Relaxed structures from a DFT study of interstitial Si inside the layer in free-standing monolayer 2H-MoSe2

They can include metastable forms and reference structures, such as a clean host or a free molecule. Learned potentials proposed many of the starting structures, and made any amorphous part.

A slab (Mo36Se72Si, charge +2), relaxed in r2SCAN+rVV10:
109
Lattice="19.822 0 0 -9.911 17.1663 0 0 0 19" pbc="T T F"
Se 4.73 16.094 7.742
Se 6.668 1.93 7.837
Se 9.937 1.92 7.838
Se 13.234 1.901 7.845
Se 3.401 1.956 7.819
Se 0 2.094 7.81
Se 1.685 4.813 7.849
Se 5.002 4.798 7.841
Se 8.296 4.784 7.834
Se 11.588 4.771 7.842
Se 14.891 4.758 7.847
Se -1.64 4.983 7.755
Se 3.323 7.64 7.835
Se 6.632 7.632 7.834
Se 9.929 7.632 7.842
Se 13.223 7.629 7.835
Se -3.316 7.683 7.839
Se 0.022 7.699 7.833
Se -4.955 10.497 7.838
Se -1.659 10.509 7.832
Se 1.636 10.49 7.829
Se 4.946 10.461 7.842
Se 8.269 10.483 7.835
Se 11.561 10.49 7.839
Se -6.537 13.31 7.814
Se -0.025 13.344 7.832
Se 3.226 13.291 7.831
Se 6.502 13.276 7.815
Se -3.289 13.356 7.837
Se -8.089 16.109 7.793
Se 8.042 16.076 7.839
Se -4.867 16.227 7.828
Se -1.636 16.216 7.827
Se 1.586 16.199 7.835
Se 16.612 1.834 7.91
Se 9.901 13.386 7.871
Mo 3.455 0.049 9.5
Mo 6.666 0.016 9.5
Mo 9.893 0.008 9.5
Si 0.924 0.216 9.5
Mo 18.433 0.741 9.5
Mo 14.884 2.848 9.5
Mo 1.768 2.901 9.5
Mo 5.025 2.889 9.5
Mo 8.302 2.884 9.5
Mo 11.59 2.86 9.5
Mo -1.592 3.256 9.5
Mo 3.34 5.749 9.5
Mo 6.651 5.738 9.5
Mo 9.938 5.727 9.5
Mo 13.239 5.726 9.5
Mo -3.293 5.782 9.5
Mo 0.011 5.815 9.5
Mo -4.967 8.603 9.5
Mo -1.649 8.621 9.5
Mo 1.671 8.608 9.5
Mo 4.974 8.566 9.5
Mo 8.271 8.588 9.5
Mo 11.581 8.586 9.5
Mo -6.603 11.447 9.5
Mo -0.012 11.446 9.5
Mo 3.274 11.41 9.5
Mo 6.6 11.414 9.5
Mo 9.909 11.438 9.5
Mo -3.302 11.454 9.5
Mo -8.136 14.223 9.5
Mo 4.849 14.243 9.5
Mo 8.102 14.182 9.5
Mo -4.93 14.311 9.5
Mo -1.652 14.315 9.5
Mo 1.607 14.286 9.5
Mo 6.228 16.896 9.5
Mo 3.23 17.134 9.5
Se 16.612 1.834 11.09
Se 9.901 13.386 11.129
Se 6.668 1.93 11.162
Se 9.937 1.92 11.162
Se 13.234 1.901 11.155
Se 3.402 1.956 11.181
Se 0 2.094 11.19
Se 1.685 4.813 11.151
Se 5.002 4.798 11.159
Se 8.296 4.784 11.165
Se 11.588 4.771 11.157
Se 14.891 4.758 11.153
Se -1.64 4.983 11.245
Se 3.323 7.64 11.165
Se 6.632 7.632 11.166
Se 9.929 7.632 11.158
Se 13.223 7.629 11.165
Se -3.316 7.683 11.161
Se 0.022 7.699 11.167
Se -4.955 10.497 11.162
Se -1.659 10.509 11.168
Se 1.636 10.49 11.171
Se 4.946 10.46 11.158
Se 8.269 10.483 11.165
Se 11.561 10.49 11.161
Se -6.537 13.31 11.186
Se -0.025 13.344 11.168
Se 3.226 13.291 11.169
Se 6.502 13.276 11.185
Se -3.289 13.356 11.163
Se -8.09 16.11 11.206
Se 8.042 16.076 11.161
Se -4.867 16.227 11.171
Se -1.636 16.216 11.173
Se 1.586 16.199 11.165
Se 4.729 16.094 11.258

A slab (Mo36Se72Si, charge +2, net moment 2 μB), relaxed in r2SCAN+rVV10:
109
Lattice="19.822 0 0 -9.911 17.1663 0 0 0 19" pbc="T T F"
Se 4.72 16.086 7.737
Se 6.679 1.934 7.837
Se 9.942 1.921 7.836
Se 13.235 1.896 7.845
Se 3.428 1.968 7.819
Se 0.015 2.063 7.82
Se 1.702 4.816 7.837
Se 5.016 4.809 7.838
Se 8.305 4.791 7.835
Se 11.594 4.774 7.843
Se 14.896 4.752 7.848
Se -1.634 4.954 7.759
Se 3.327 7.642 7.835
Se 6.639 7.642 7.835
Se 9.935 7.639 7.839
Se 13.225 7.633 7.838
Se -3.314 7.673 7.84
Se 0.022 7.68 7.836
Se -4.959 10.502 7.836
Se -1.664 10.501 7.833
Se 1.629 10.482 7.831
Se 4.938 10.46 7.836
Se 8.264 10.489 7.839
Se 11.564 10.499 7.841
Se -6.565 13.339 7.818
Se -0.033 13.337 7.831
Se 3.22 13.284 7.831
Se 6.507 13.28 7.828
Se -3.301 13.357 7.841
Se 8.04 16.083 7.807
Se -8.126 16.167 7.805
Se -4.867 16.229 7.821
Se -1.638 16.215 7.828
Se 1.581 16.193 7.836
Se 16.609 1.822 7.913
Se 9.893 13.376 7.863
Mo 6.663 0.017 9.5
Mo 9.892 0.009 9.5
Mo 3.475 0.058 9.5
Si 0.986 0.349 9.5
Mo 18.416 0.691 9.5
Mo 14.887 2.839 9.5
Mo 1.785 2.924 9.5
Mo 5.042 2.905 9.5
Mo 8.312 2.888 9.499
Mo 11.593 2.86 9.5
Mo -1.581 3.219 9.5
Mo 3.348 5.749 9.5
Mo 6.658 5.747 9.499
Mo 9.945 5.736 9.5
Mo 13.247 5.725 9.5
Mo -3.284 5.767 9.5
Mo 0.026 5.786 9.5
Mo -4.963 8.605 9.5
Mo -1.648 8.608 9.5
Mo 1.669 8.598 9.5
Mo 4.973 8.573 9.5
Mo 8.28 8.591 9.5
Mo 11.58 8.591 9.5
Mo -0.018 11.44 9.5
Mo 3.27 11.402 9.5
Mo 6.581 11.408 9.5
Mo 9.909 11.447 9.5
Mo -6.6 11.457 9.5
Mo -3.309 11.451 9.5
Mo -8.184 14.246 9.5
Mo 4.84 14.242 9.5
Mo 8.127 14.209 9.5
Mo -4.941 14.327 9.5
Mo -1.656 14.312 9.5
Mo 1.6 14.278 9.5
Mo 6.222 16.859 9.5
Mo 3.23 17.128 9.5
Se 16.609 1.822 11.087
Se 9.893 13.376 11.137
Se 6.679 1.934 11.162
Se 9.942 1.921 11.163
Se 13.234 1.896 11.155
Se 3.428 1.968 11.18
Se 0.015 2.063 11.18
Se 1.703 4.816 11.163
Se 5.016 4.809 11.161
Se 8.305 4.791 11.164
Se 11.594 4.774 11.156
Se 14.896 4.752 11.152
Se -1.634 4.954 11.241
Se 3.327 7.642 11.164
Se 6.639 7.641 11.164
Se 9.935 7.639 11.161
Se 13.225 7.633 11.162
Se -3.314 7.673 11.159
Se 0.023 7.68 11.163
Se -4.959 10.502 11.163
Se -1.664 10.501 11.166
Se 1.629 10.482 11.169
Se 4.938 10.459 11.164
Se 8.264 10.488 11.16
Se 11.564 10.499 11.159
Se -6.565 13.339 11.181
Se -0.033 13.337 11.168
Se 3.22 13.283 11.168
Se 6.507 13.28 11.172
Se -3.301 13.357 11.158
Se 8.04 16.083 11.193
Se -8.126 16.167 11.195
Se -4.867 16.229 11.179
Se -1.638 16.215 11.171
Se 1.581 16.193 11.163
Se 4.719 16.086 11.263

A slab (Mo36Se72Si, charge +2), relaxed in r2SCAN+rVV10:
109
Lattice="19.822 0 0 -9.911 17.1663 0 0 0 19" pbc="T T F"
Se -1.652 4.952 7.735
Se -8.101 16.121 7.736
Se 4.796 16.12 7.736
Se 3.327 1.89 7.846
Se 6.613 1.911 7.836
Se 9.906 1.911 7.836
Se 13.193 1.89 7.847
Se 1.648 4.798 7.846
Se 4.96 4.771 7.841
Se 8.259 4.768 7.838
Se 11.558 4.771 7.841
Se 14.871 4.798 7.845
Se 3.31 7.632 7.836
Se 6.606 7.63 7.838
Se 9.912 7.63 7.837
Se 13.209 7.632 7.836
Se -3.319 7.687 7.836
Se 0.016 7.688 7.835
Se -4.946 10.496 7.829
Se -1.652 10.504 7.832
Se 1.642 10.496 7.83
Se 4.956 10.484 7.836
Se 8.259 10.485 7.841
Se 11.562 10.484 7.836
Se -6.566 13.31 7.836
Se -3.292 13.345 7.832
Se -0.012 13.345 7.831
Se 3.261 13.309 7.835
Se 6.581 13.341 7.846
Se 9.938 13.34 7.845
Se -4.898 16.198 7.835
Se -1.652 16.202 7.83
Se 1.594 16.197 7.835
Se 0.046 1.934 7.874
Se 16.473 1.933 7.874
Se 8.258 16.16 7.874
Mo 6.638 0.001 9.499
Mo 9.881 0.001 9.499
Si 18.168 0.954 9.506
Mo 1.7 2.889 9.5
Mo 4.966 2.859 9.499
Mo 8.259 2.859 9.499
Mo 11.553 2.859 9.499
Mo 14.819 2.891 9.5
Mo -1.651 3.247 9.501
Mo 3.307 5.732 9.499
Mo 6.613 5.726 9.499
Mo 9.905 5.726 9.499
Mo 13.211 5.731 9.499
Mo -3.282 5.795 9.499
Mo -0.022 5.797 9.5
Mo -4.971 8.61 9.499
Mo -1.652 8.613 9.499
Mo 1.668 8.61 9.499
Mo 4.954 8.584 9.499
Mo 8.26 8.576 9.499
Mo 11.564 8.584 9.499
Mo -6.592 11.417 9.499
Mo -3.297 11.448 9.499
Mo -0.007 11.449 9.499
Mo 3.289 11.417 9.499
Mo 6.6 11.437 9.499
Mo 9.917 11.437 9.499
Mo 8.261 14.249 9.5
Mo -8.186 14.286 9.5
Mo -4.93 14.291 9.499
Mo -1.652 14.297 9.499
Mo 1.625 14.29 9.499
Mo 4.881 14.285 9.499
Mo -9.578 16.975 9.501
Mo 6.273 16.974 9.501
Mo -6.554 17.111 9.5
Mo 3.249 17.111 9.499
Se 0.047 1.935 11.129
Se 16.471 1.934 11.128
Se 8.258 16.158 11.128
Se 3.327 1.89 11.153
Se 6.613 1.912 11.162
Se 9.906 1.911 11.162
Se 13.192 1.89 11.152
Se 1.648 4.798 11.153
Se 4.961 4.772 11.157
Se 8.259 4.768 11.16
Se 11.557 4.771 11.157
Se 14.871 4.799 11.153
Se 3.31 7.632 11.162
Se 6.607 7.63 11.16
Se 9.912 7.63 11.16
Se 13.209 7.632 11.161
Se -3.32 7.687 11.162
Se 0.016 7.688 11.163
Se -4.946 10.496 11.169
Se -1.652 10.504 11.166
Se 1.643 10.496 11.168
Se 4.956 10.484 11.162
Se 8.259 10.484 11.157
Se 11.562 10.484 11.161
Se -6.566 13.309 11.162
Se -3.292 13.345 11.166
Se -0.012 13.345 11.167
Se 3.261 13.309 11.163
Se 6.581 13.341 11.152
Se 9.938 13.34 11.154
Se -4.897 16.198 11.163
Se -1.652 16.202 11.168
Se 1.593 16.197 11.163
Se -1.652 4.953 11.265
Se -8.099 16.121 11.264
Se 4.795 16.12 11.264

A slab (Mo36Se72Si), relaxed in r2SCAN+rVV10:
109
Lattice="19.822 0 0 -9.911 17.1663 0 0 0 19" pbc="T T F"
Se -1.652 4.952 7.744
Se -8.099 16.12 7.738
Se 4.797 16.121 7.744
Se 3.329 1.895 7.847
Se 6.619 1.909 7.837
Se 9.902 1.909 7.839
Se 1.654 4.797 7.849
Se 4.958 4.77 7.844
Se 8.261 4.772 7.839
Se 11.563 4.769 7.847
Se 3.31 7.638 7.839
Se 6.611 7.628 7.839
Se 9.909 7.627 7.839
Se 13.21 7.637 7.839
Se -3.315 7.683 7.841
Se 0.013 7.684 7.84
Se -4.947 10.493 7.833
Se -1.65 10.506 7.834
Se 1.646 10.494 7.835
Se 4.952 10.481 7.839
Se 8.259 10.488 7.844
Se 11.568 10.48 7.837
Se -6.565 13.313 7.836
Se -3.287 13.343 7.832
Se -0.012 13.343 7.834
Se 3.263 13.314 7.84
Se 6.584 13.336 7.849
Se 9.935 13.336 7.847
Se -4.9 16.196 7.836
Se -1.65 16.205 7.833
Se 1.6 16.196 7.841
Se 0.045 1.935 7.876
Se 13.191 1.895 7.852
Se 16.474 1.934 7.88
Se 14.867 4.796 7.852
Se 8.259 16.161 7.876
Mo 6.634 -0.002 9.497
Mo 9.886 -0.002 9.5
Si 18.172 0.954 9.503
Mo 1.699 2.887 9.499
Mo 4.973 2.855 9.497
Mo 8.26 2.865 9.498
Mo 11.547 2.855 9.501
Mo 14.822 2.887 9.504
Mo -1.649 3.243 9.504
Mo 3.308 5.739 9.499
Mo 6.612 5.724 9.498
Mo 9.909 5.724 9.499
Mo 13.213 5.739 9.501
Mo -3.289 5.792 9.503
Mo -0.013 5.793 9.502
Mo -4.966 8.607 9.499
Mo -1.651 8.62 9.501
Mo 1.664 8.606 9.5
Mo 4.96 8.581 9.499
Mo 8.26 8.58 9.498
Mo 11.56 8.581 9.498
Mo -6.592 11.422 9.497
Mo -3.298 11.447 9.498
Mo -0.003 11.447 9.5
Mo 3.29 11.423 9.5
Mo 6.595 11.433 9.499
Mo 9.925 11.433 9.497
Mo -8.19 14.282 9.496
Mo -4.922 14.287 9.496
Mo -1.651 14.3 9.498
Mo 1.621 14.287 9.5
Mo 4.888 14.282 9.501
Mo 8.26 14.252 9.499
Mo -9.578 16.976 9.499
Mo 6.279 16.975 9.502
Mo -6.552 17.118 9.496
Mo 3.251 17.12 9.502
Se 0.048 1.933 11.126
Se 3.331 1.894 11.148
Se 16.474 1.932 11.127
Se 9.937 13.336 11.148
Se 8.262 16.159 11.125
Se 6.618 1.908 11.157
Se 9.9 1.909 11.16
Se 13.189 1.894 11.153
Se 1.656 4.796 11.151
Se 4.959 4.769 11.151
Se 8.26 4.772 11.157
Se 11.561 4.77 11.153
Se 14.865 4.797 11.153
Se 3.311 7.637 11.159
Se 6.612 7.628 11.157
Se 9.909 7.628 11.157
Se 13.209 7.639 11.16
Se -3.316 7.686 11.161
Se 0.014 7.685 11.161
Se -4.948 10.495 11.163
Se -1.651 10.508 11.164
Se 1.646 10.494 11.165
Se 4.953 10.48 11.159
Se 8.261 10.488 11.151
Se 11.568 10.482 11.157
Se -6.565 13.313 11.156
Se -3.289 13.344 11.163
Se -0.014 13.344 11.164
Se 3.263 13.313 11.161
Se 6.585 13.335 11.15
Se -4.9 16.195 11.157
Se -1.652 16.205 11.163
Se 1.598 16.196 11.161
Se -1.65 4.954 11.262
Se -8.097 16.119 11.256
Se 4.797 16.12 11.259

A slab (Mo36Se72Si), relaxed in r2SCAN+rVV10:
109
Lattice="19.822 0 0 -9.911 17.1663 0 0 0 19" pbc="T T F"
Se 3.375 1.941 7.833
Se 6.654 1.923 7.841
Se 9.935 1.915 7.841
Se 13.24 1.898 7.847
Se 0.004 2.132 7.814
Se 1.679 4.833 7.846
Se 4.99 4.791 7.843
Se 8.288 4.78 7.84
Se 11.587 4.769 7.846
Se 14.892 4.761 7.848
Se -1.646 5.003 7.755
Se 3.319 7.647 7.837
Se 6.625 7.633 7.841
Se 9.926 7.63 7.841
Se 13.225 7.629 7.841
Se -3.315 7.693 7.839
Se 0.021 7.709 7.831
Se -4.947 10.499 7.832
Se -1.657 10.514 7.834
Se 1.637 10.495 7.832
Se 4.939 10.467 7.835
Se 8.257 10.481 7.848
Se 11.575 10.48 7.844
Se -6.565 13.318 7.834
Se -0.022 13.345 7.833
Se 3.237 13.293 7.832
Se 6.541 13.296 7.838
Se 9.907 13.326 7.848
Se -3.294 13.354 7.839
Se -8.12 16.114 7.772
Se 4.756 16.093 7.753
Se -4.88 16.215 7.827
Se -1.639 16.212 7.833
Se 1.597 16.195 7.839
Se 16.615 1.843 7.913
Se 8.112 16.1 7.852
Mo 3.445 0.017 9.5
Mo 6.654 0.008 9.5
Mo 9.896 0.003 9.5
Si 0.906 0.128 9.5
Mo 18.46 0.779 9.5
Mo 1.752 2.934 9.5
Mo 5.01 2.882 9.5
Mo 8.296 2.876 9.5
Mo 11.589 2.856 9.5
Mo 14.889 2.852 9.5
Mo -1.599 3.281 9.5
Mo 6.637 5.733 9.5
Mo 9.934 5.726 9.5
Mo 13.242 5.722 9.5
Mo -3.299 5.798 9.5
Mo 0.006 5.833 9.5
Mo 3.333 5.757 9.5
Mo -4.959 8.612 9.5
Mo -1.647 8.626 9.5
Mo 1.667 8.613 9.5
Mo 4.963 8.579 9.5
Mo 8.273 8.577 9.5
Mo 11.576 8.575 9.5
Mo -6.579 11.432 9.5
Mo -0.011 11.45 9.5
Mo 3.278 11.411 9.5
Mo 6.57 11.41 9.5
Mo 9.92 11.428 9.5
Mo -3.302 11.452 9.5
Mo 4.849 14.247 9.5
Mo 8.212 14.175 9.5
Mo 11.609 14.205 9.5
Mo -4.928 14.311 9.5
Mo -1.65 14.308 9.5
Mo 1.613 14.28 9.5
Mo 6.274 16.894 9.5
Mo 3.243 17.132 9.5
Se 16.615 1.843 11.087
Se 8.112 16.101 11.148
Se 3.376 1.941 11.167
Se 6.654 1.923 11.159
Se 9.935 1.915 11.159
Se 13.24 1.898 11.153
Se 0.004 2.132 11.186
Se 1.679 4.833 11.155
Se 4.99 4.791 11.157
Se 8.288 4.78 11.16
Se 11.587 4.769 11.154
Se 14.892 4.761 11.152
Se -1.646 5.002 11.245
Se 3.319 7.647 11.163
Se 6.625 7.633 11.159
Se 9.926 7.63 11.159
Se 13.225 7.629 11.159
Se -3.315 7.693 11.161
Se 0.021 7.709 11.169
Se -4.947 10.499 11.168
Se -1.657 10.514 11.166
Se 1.637 10.495 11.168
Se 4.939 10.467 11.165
Se 8.257 10.481 11.152
Se 11.575 10.48 11.156
Se -6.565 13.318 11.166
Se -0.022 13.345 11.167
Se 3.237 13.293 11.168
Se 6.541 13.296 11.162
Se 9.907 13.326 11.153
Se -3.294 13.354 11.161
Se -8.118 16.113 11.229
Se 4.756 16.093 11.247
Se -4.88 16.215 11.173
Se -1.639 16.212 11.167
Se 1.597 16.195 11.161

A slab (Mo36Se72Si, charge +1, net moment 1 μB), relaxed in r2SCAN+rVV10:
109
Lattice="19.822 0 0 -9.911 17.1663 0 0 0 19" pbc="T T F"
Se 4.74 16.092 7.749
Se 6.664 1.928 7.838
Se 9.938 1.918 7.839
Se 13.237 1.899 7.846
Se 3.394 1.952 7.823
Se 0.002 2.107 7.81
Se 1.683 4.818 7.848
Se 4.998 4.796 7.841
Se 8.294 4.783 7.837
Se 11.588 4.771 7.844
Se 14.892 4.758 7.848
Se -1.643 4.99 7.755
Se 3.321 7.641 7.836
Se 6.63 7.634 7.838
Se 9.929 7.632 7.84
Se 13.224 7.63 7.838
Se -3.315 7.686 7.839
Se 0.022 7.701 7.832
Se -4.951 10.498 7.834
Se -1.658 10.51 7.833
Se 1.636 10.49 7.831
Se 4.941 10.461 7.837
Se 8.263 10.484 7.841
Se 11.568 10.487 7.839
Se -6.549 13.317 7.819
Se -0.024 13.342 7.832
Se 3.228 13.289 7.83
Se 6.516 13.285 7.828
Se -3.29 13.356 7.836
Se -8.1 16.123 7.776
Se 8.067 16.089 7.839
Se -4.871 16.223 7.826
Se -1.636 16.214 7.829
Se 1.591 16.196 7.837
Se 16.613 1.838 7.912
Se 9.904 13.361 7.862
Mo 3.454 0.039 9.497
Mo 6.662 0.013 9.498
Mo 9.895 0.006 9.499
Si 0.92 0.185 9.498
Mo 18.444 0.758 9.5
Mo 14.887 2.849 9.5
Mo 1.762 2.91 9.499
Mo 5.021 2.887 9.499
Mo 8.301 2.881 9.499
Mo 11.59 2.859 9.5
Mo -1.593 3.266 9.5
Mo 3.338 5.749 9.499
Mo 6.646 5.737 9.499
Mo 9.937 5.729 9.5
Mo 13.241 5.725 9.5
Mo -3.296 5.788 9.5
Mo 0.009 5.821 9.5
Mo -4.963 8.608 9.499
Mo -1.647 8.621 9.499
Mo 1.669 8.607 9.5
Mo 4.968 8.572 9.5
Mo 8.275 8.584 9.499
Mo 11.577 8.583 9.499
Mo -6.592 11.44 9.498
Mo -0.012 11.446 9.499
Mo 3.276 11.409 9.5
Mo 6.582 11.408 9.499
Mo 9.917 11.435 9.498
Mo -3.303 11.454 9.498
Mo -8.162 14.225 9.497
Mo 4.841 14.242 9.5
Mo 8.149 14.188 9.499
Mo -4.927 14.312 9.497
Mo -1.65 14.311 9.499
Mo 1.609 14.281 9.5
Mo 6.249 16.894 9.5
Mo 3.235 17.133 9.5
Se 16.613 1.838 11.089
Se 9.905 13.361 11.134
Se 6.664 1.927 11.159
Se 9.937 1.918 11.16
Se 13.237 1.899 11.154
Se 3.394 1.95 11.174
Se 0.002 2.107 11.189
Se 1.683 4.818 11.151
Se 4.999 4.795 11.158
Se 8.294 4.783 11.162
Se 11.588 4.772 11.155
Se 14.891 4.759 11.152
Se -1.643 4.99 11.244
Se 3.321 7.641 11.163
Se 6.631 7.634 11.161
Se 9.929 7.633 11.159
Se 13.224 7.631 11.16
Se -3.316 7.687 11.16
Se 0.021 7.701 11.168
Se -4.951 10.499 11.163
Se -1.659 10.51 11.166
Se 1.636 10.49 11.168
Se 4.941 10.461 11.162
Se 8.264 10.484 11.157
Se 11.569 10.488 11.158
Se -6.549 13.318 11.176
Se -0.025 13.343 11.167
Se 3.228 13.289 11.17
Se 6.517 13.285 11.171
Se -3.291 13.356 11.16
Se -8.1 16.123 11.218
Se 8.067 16.088 11.16
Se -4.871 16.222 11.169
Se -1.637 16.214 11.169
Se 1.591 16.196 11.163
Se 4.74 16.091 11.251

A slab (Mo36Se72Si, charge +1, net moment 1 μB), relaxed in r2SCAN+rVV10:
109
Lattice="19.822 0 0 -9.911 17.1663 0 0 0 19" pbc="T T F"
Se 4.762 16.1 7.724
Se 3.352 1.908 7.845
Se 6.629 1.913 7.839
Se 9.905 1.908 7.838
Se 1.678 4.808 7.846
Se 4.975 4.778 7.844
Se 8.269 4.775 7.84
Se 11.565 4.767 7.846
Se 14.868 4.783 7.847
Se -1.633 4.931 7.754
Se 3.32 7.644 7.838
Se 6.619 7.633 7.84
Se 9.913 7.63 7.84
Se 13.21 7.633 7.839
Se -3.313 7.665 7.844
Se 0.018 7.679 7.837
Se -4.954 10.49 7.835
Se -1.658 10.498 7.836
Se 1.642 10.489 7.835
Se 4.954 10.484 7.838
Se 8.26 10.492 7.846
Se 11.565 10.483 7.839
Se -6.581 13.324 7.843
Se -3.299 13.341 7.836
Se -0.025 13.336 7.834
Se 3.25 13.302 7.839
Se 9.925 13.345 7.846
Se -8.108 16.147 7.753
Se -4.903 16.201 7.837
Se -1.658 16.203 7.834
Se 1.583 16.189 7.839
Se 13.196 1.888 7.852
Se 16.492 1.923 7.86
Se 0.085 1.956 7.862
Se 6.582 13.343 7.852
Se 8.259 16.18 7.859
Mo 6.631 0.002 9.5
Si 18.071 0.895 9.496
Mo 1.724 2.901 9.5
Mo 4.988 2.866 9.5
Mo 8.27 2.869 9.5
Mo 11.554 2.851 9.5
Mo 14.841 2.873 9.5
Mo -1.613 3.204 9.499
Mo 3.325 5.747 9.5
Mo 6.622 5.73 9.5
Mo 9.916 5.726 9.5
Mo 13.219 5.731 9.5
Mo -3.286 5.759 9.5
Mo 0.005 5.787 9.5
Mo -1.648 8.606 9.5
Mo 1.667 8.601 9.5
Mo 4.968 8.587 9.5
Mo 8.266 8.584 9.5
Mo 11.561 8.581 9.5
Mo 14.855 8.597 9.5
Mo -3.306 11.442 9.5
Mo -0.01 11.44 9.5
Mo 3.287 11.416 9.5
Mo 6.595 11.44 9.5
Mo 9.922 11.442 9.5
Mo 13.222 11.426 9.5
Mo -8.217 14.301 9.5
Mo -4.933 14.295 9.5
Mo -1.66 14.297 9.5
Mo 1.61 14.28 9.5
Mo 4.873 14.279 9.5
Mo 8.258 14.274 9.5
Mo 6.214 16.939 9.5
Mo -9.594 17.027 9.499
Mo -6.548 17.136 9.5
Mo 3.24 17.106 9.5
Mo -0.032 17.164 9.5
Se 13.197 1.888 11.148
Se 16.493 1.923 11.139
Se 0.084 1.956 11.136
Se 6.583 13.344 11.148
Se 8.26 16.181 11.139
Se 3.351 1.908 11.154
Se 6.629 1.913 11.162
Se 9.905 1.908 11.163
Se 1.677 4.808 11.154
Se 4.974 4.778 11.157
Se 8.269 4.775 11.161
Se 11.565 4.767 11.155
Se 14.868 4.782 11.154
Se -1.632 4.93 11.246
Se 3.32 7.644 11.162
Se 6.619 7.633 11.161
Se 9.913 7.63 11.161
Se 13.21 7.633 11.161
Se -3.313 7.664 11.157
Se 0.018 7.679 11.163
Se -4.954 10.49 11.165
Se -1.658 10.498 11.165
Se 1.642 10.489 11.166
Se 4.954 10.484 11.163
Se 8.26 10.492 11.155
Se 11.564 10.483 11.161
Se -6.581 13.325 11.157
Se -3.3 13.341 11.165
Se -0.025 13.336 11.167
Se 3.25 13.302 11.162
Se 9.925 13.345 11.153
Se -8.109 16.147 11.246
Se -4.903 16.202 11.163
Se -1.658 16.203 11.166
Se 1.583 16.189 11.162
Se 4.763 16.101 11.276

A slab (Mo36Se72Si, charge +1, net moment 1 μB), relaxed in HSE06:
109
Lattice="19.6876 0 0 -9.8438 17.05 0 0 0 19" pbc="T T F"
Se 3.372 1.939 7.832
Se 6.619 1.912 7.847
Se 9.868 1.902 7.847
Se 0.003 2.098 7.824
Se 8.236 4.749 7.846
Se 4.964 4.763 7.85
Se -1.632 4.964 7.763
Se -3.294 7.636 7.846
Se 3.297 7.59 7.844
Se 6.584 7.58 7.846
Se 9.86 7.577 7.848
Se 13.133 7.576 7.847
Se 0.021 7.652 7.839
Se -4.917 10.425 7.842
Se -1.648 10.438 7.841
Se 1.622 10.419 7.839
Se 4.904 10.388 7.845
Se 11.491 10.41 7.847
Se -6.504 13.221 7.826
Se 3.201 13.196 7.837
Se 6.467 13.19 7.835
Se -3.269 13.263 7.845
Se -0.027 13.25 7.84
Se -8.035 16.007 7.781
Se 4.699 15.976 7.758
Se -4.837 16.11 7.835
Se -1.627 16.101 7.837
Se 1.576 16.083 7.844
Se 16.505 1.822 7.919
Se 13.145 1.884 7.854
Se 11.508 4.737 7.852
Se 14.789 4.725 7.856
Se 1.672 4.79 7.853
Se 8.205 10.408 7.85
Se 9.835 13.261 7.871
Se 8.004 15.973 7.853
Mo 3.435 0.038 9.498
Mo 6.617 0.01 9.5
Mo 9.825 0.002 9.501
Si 0.912 0.174 9.496
Mo 18.316 0.755 9.499
Mo 11.51 2.837 9.501
Mo 14.785 2.828 9.5
Mo 1.755 2.898 9.499
Mo 4.986 2.866 9.5
Mo 8.244 2.859 9.501
Mo -1.582 3.248 9.499
Mo 3.313 5.712 9.501
Mo 6.599 5.696 9.501
Mo 9.869 5.688 9.501
Mo 13.151 5.683 9.5
Mo -3.276 5.752 9.5
Mo 0.01 5.786 9.5
Mo -4.93 8.549 9.501
Mo 1.656 8.55 9.501
Mo 4.932 8.513 9.501
Mo 8.217 8.522 9.501
Mo 11.498 8.52 9.501
Mo -1.637 8.564 9.501
Mo 3.251 11.33 9.501
Mo 6.533 11.326 9.501
Mo 9.851 11.349 9.5
Mo -6.547 11.358 9.5
Mo -3.282 11.375 9.501
Mo -0.014 11.368 9.501
Mo -8.105 14.121 9.498
Mo 4.802 14.14 9.5
Mo 8.09 14.08 9.499
Mo -4.896 14.212 9.499
Mo -1.641 14.213 9.501
Mo 1.595 14.182 9.501
Mo 6.202 16.778 9.499
Mo 3.207 17.014 9.5
Se 16.505 1.822 11.08
Se 13.146 1.884 11.146
Se 11.509 4.737 11.15
Se 14.79 4.725 11.144
Se 1.671 4.789 11.146
Se 9.836 13.262 11.127
Se 8.004 15.973 11.145
Se 3.371 1.937 11.166
Se 6.618 1.911 11.154
Se 9.869 1.902 11.155
Se 0.002 2.098 11.174
Se 8.236 4.748 11.156
Se 4.964 4.762 11.152
Se -1.632 4.963 11.236
Se -3.294 7.635 11.155
Se 3.297 7.589 11.158
Se 6.584 7.58 11.156
Se 9.86 7.577 11.154
Se 13.134 7.576 11.154
Se 0.02 7.651 11.162
Se -4.918 10.426 11.159
Se -1.649 10.438 11.161
Se 1.622 10.418 11.163
Se 4.904 10.388 11.157
Se 8.205 10.409 11.151
Se 11.491 10.411 11.153
Se -6.505 13.223 11.172
Se 3.202 13.196 11.165
Se 6.468 13.191 11.165
Se -3.27 13.264 11.155
Se -0.027 13.251 11.162
Se -8.038 16.009 11.213
Se 4.7 15.977 11.242
Se -4.838 16.11 11.164
Se -1.627 16.102 11.164
Se 1.576 16.084 11.157
